Relaxed structures: La0.5Bi0.5Al0.25Sc0.75O3/NaSbO3 on SrTiO3(001)

Each layer is strained to the substrate's lattice, and an alloy is one ordered cell. In a superlattice, the layers' middles were held while the interfaces relaxed.

A superlattice of the two layers (Al3Bi6La5Na13O72Sb13Sc8), relaxed in r2SCAN:
120
Lattice="5.524 0 0 0 5.524 0 0.0698 -0.0207 47.1533" pbc="T T T"
O 4.003 1.295 0.387
O 4.316 4.022 0.391
O 0.358 0.178 1.892
Bi 5.487 2.499 1.854
O 2.349 2.805 1.936
La 2.812 5.373 2.025
O 4.433 3.865 3.585
O 3.809 1.051 3.769
Sc 2.793 2.776 4.058
Sc 5.518 5.512 4.059
O 1.751 4.509 4.293
O 1.097 1.687 4.537
La 2.714 0.168 6.107
O 3.296 2.701 6.098
Bi 0.044 2.937 6.177
O 5.117 5.358 6.188
O 1.112 1.537 7.748
O 1.568 4.42 7.836
Sc 2.787 2.754 8.125
Al 0.025 5.516 8.125
O 4.006 1.089 8.414
O 4.463 3.972 8.502
O 0.462 0.155 10.056
Bi 5.525 2.558 10.058
O 2.268 2.811 10.142
La 2.851 5.339 10.132
O 4.487 3.826 11.685
O 3.825 1.017 11.897
Sc 2.8 2.751 12.187
Sc 0.038 5.513 12.187
O 1.775 4.485 12.477
O 1.113 1.676 12.69
La 2.749 0.163 14.243
O 3.332 2.69 14.233
Bi 0.075 2.943 14.316
O 5.138 5.346 14.319
O 1.126 1.532 15.896
O 1.576 4.41 15.939
Sc 2.831 2.758 16.246
Al 0.029 5.493 16.22
O 4.016 1.076 16.517
O 4.451 3.989 16.602
O 0.469 0.15 18.154
Bi 0.088 2.455 18.224
La 2.866 5.328 18.194
O 2.32 2.86 18.261
O 3.867 1.048 19.85
O 4.539 3.782 20.001
Sc 0.038 0.019 20.277
Sc 2.835 2.715 20.331
O 1.039 1.739 20.452
O 1.645 4.364 20.727
Bi 0.188 3.08 22.015
Na 2.78 0.145 22.262
O 3.249 2.574 22.386
O 5.11 5.405 22.387
O 1.246 1.538 23.915
O 1.622 4.278 23.874
Sb 2.856 2.717 24.283
Sb 0.036 5.509 24.283
O 4.418 3.912 24.649
O 4.005 1.155 24.702
O 0.584 0.083 26.173
Na 5.551 2.553 26.198
O 2.322 2.869 26.174
Na 2.876 5.3 26.212
O 4.005 1.159 27.734
O 4.422 3.922 27.73
Sb 2.832 2.739 28.08
Sb 0.072 5.501 28.079
O 1.238 1.563 28.421
O 1.665 4.324 28.427
Na 2.79 0.166 29.991
O 3.327 2.621 29.98
Na 0.114 2.928 29.99
O 5.1 5.384 29.98
O 1.237 1.564 31.541
O 1.664 4.326 31.541
Sb 2.832 2.741 31.886
Sb 0.07 5.503 31.886
O 3.999 1.156 32.231
O 4.426 3.918 32.231
O 0.561 0.097 33.794
Na 5.549 2.554 33.794
O 2.341 2.859 33.794
Na 2.876 5.316 33.794
O 3.999 1.156 35.357
O 4.426 3.918 35.357
Sb 2.832 2.741 35.703
Sb 0.07 5.503 35.703
O 1.237 1.564 36.048
O 1.664 4.326 36.048
Na 2.787 0.167 37.611
O 3.323 2.624 37.611
Na 0.114 2.929 37.611
O 5.103 5.386 37.611
O 1.235 1.561 39.182
O 1.665 4.326 39.179
Sb 2.831 2.739 39.52
Sb 0.07 5.499 39.54
O 3.994 1.151 39.869
O 4.428 3.91 39.868
Na 5.55 2.546 41.449
O 2.341 2.856 41.426
Na 2.874 5.318 41.448
O 0.546 0.089 41.462
O 3.995 1.144 43.022
O 4.432 3.905 43.023
Sb 2.834 2.734 43.324
Sb 0.071 5.497 43.406
O 1.253 1.566 43.703
O 1.681 4.312 43.705
Na 2.848 0.131 45.23
O 3.324 2.62 45.241
Na 0.1 2.923 45.242
O 5.194 5.401 45.311
O 1.197 1.635 46.972
O 1.697 4.408 46.982
Sb 2.803 2.782 47.093
Al 0.146 5.499 47.078
